Relaxed structures: Fm-3m HfN(100) on Pnma TiSi(210)

10 cells of HfN(100) on 2 of TiSi(210), with [021] along [1-20]; the film is strained by −1.2% and −3.5% in the plane and +0.9% along its normal. The learned potential PET-MAD placed the film on the substrate, for up to three pairs of terminations. DFT then relaxed up to 6 Å on each side of the interface, with the rest of the substrate held and the rest of the film rigid, and the same atoms of each slab alone.

The strained slab of Fm-3m HfN(100) alone (60 Hf and 60 N atoms), relaxed in r2SCAN+rVV10:
120
Lattice="0 9.7399 0 -9.9762 0 0 0 0 25.6" pbc="T T F"
N -3.083 0.576 7.02
N -0.091 1.549 7.02
N -7.074 2.523 7.02
N -4.081 3.497 7.02
N -1.088 4.471 7.02
N -8.072 5.445 7.02
N -5.079 6.419 7.02
N -2.086 7.393 7.02
N -9.069 8.367 7.02
N -6.076 9.341 7.02
Hf -8.072 0.576 7.222
Hf -5.079 1.55 7.222
Hf -2.086 2.523 7.222
Hf -9.069 3.497 7.222
Hf -6.076 4.471 7.222
Hf -3.083 5.445 7.222
Hf -0.091 6.419 7.222
Hf -7.074 7.393 7.222
Hf -4.081 8.367 7.222
Hf -1.088 9.341 7.222
N -8.072 0.576 9.345
N -5.079 1.55 9.345
N -2.086 2.524 9.345
N -9.069 3.498 9.345
N -6.076 4.472 9.345
N -3.083 5.446 9.345
N -0.091 6.42 9.345
N -7.074 7.394 9.345
N -4.081 8.368 9.345
N -1.088 9.342 9.345
Hf -3.083 0.576 9.421
Hf -0.091 1.55 9.421
Hf -7.074 2.524 9.421
Hf -4.081 3.498 9.421
Hf -1.088 4.472 9.421
Hf -8.072 5.446 9.421
Hf -5.079 6.42 9.421
Hf -2.086 7.394 9.421
Hf -9.069 8.368 9.421
Hf -6.076 9.342 9.421
Hf -8.072 0.576 11.582
Hf -5.079 1.55 11.582
Hf -2.086 2.524 11.582
Hf -9.069 3.498 11.582
Hf -6.076 4.472 11.582
Hf -3.083 5.446 11.582
Hf -0.09 6.42 11.582
Hf -7.074 7.394 11.582
Hf -4.081 8.368 11.582
Hf -1.088 9.342 11.582
N -3.083 0.576 11.719
N -0.091 1.55 11.719
N -7.074 2.524 11.719
N -4.081 3.498 11.719
N -1.088 4.472 11.719
N -8.072 5.446 11.719
N -5.079 6.42 11.719
N -2.086 7.394 11.719
N -9.069 8.368 11.719
N -6.076 9.342 11.719
N -8.071 0.576 13.933
Hf -3.083 0.576 13.933
N -5.079 1.55 13.933
Hf -0.09 1.55 13.933
Hf -7.074 2.524 13.933
N -2.086 2.524 13.933
N -9.069 3.498 13.933
Hf -4.081 3.498 13.933
N -6.076 4.472 13.933
Hf -1.088 4.472 13.933
Hf -8.071 5.446 13.933
N -3.083 5.446 13.933
Hf -5.079 6.42 13.933
N -0.09 6.42 13.933
N -7.074 7.394 13.933
Hf -2.086 7.394 13.933
Hf -9.069 8.368 13.933
N -4.081 8.368 13.933
Hf -6.076 9.342 13.933
N -1.088 9.342 13.933
Hf -8.07 0.575 16.202
N -3.081 0.575 16.212
Hf -5.077 1.549 16.202
N -0.088 1.549 16.212
N -7.071 2.523 16.212
Hf -2.085 2.523 16.202
Hf -9.068 3.497 16.202
N -4.079 3.497 16.212
Hf -6.075 4.471 16.202
N -1.086 4.471 16.212
N -8.069 5.445 16.212
Hf -3.082 5.445 16.202
N -5.076 6.419 16.212
Hf -0.089 6.419 16.202
Hf -7.073 7.393 16.202
N -2.083 7.393 16.212
N -9.067 8.367 16.212
Hf -4.08 8.367 16.202
N -6.074 9.341 16.212
Hf -1.087 9.341 16.202
Hf -3.078 0.577 18.377
Hf -0.086 1.55 18.377
Hf -7.069 2.525 18.377
Hf -4.076 3.498 18.377
Hf -1.083 4.473 18.377
Hf -8.066 5.447 18.377
Hf -5.074 6.42 18.377
Hf -2.081 7.394 18.377
Hf -9.064 8.368 18.377
Hf -6.071 9.342 18.377
N -8.066 0.577 18.604
N -5.073 1.551 18.604
N -2.08 2.525 18.604
N -9.063 3.499 18.604
N -6.071 4.473 18.604
N -3.078 5.447 18.604
N -0.085 6.421 18.604
N -7.068 7.395 18.604
N -4.075 8.369 18.604
N -1.083 9.343 18.604
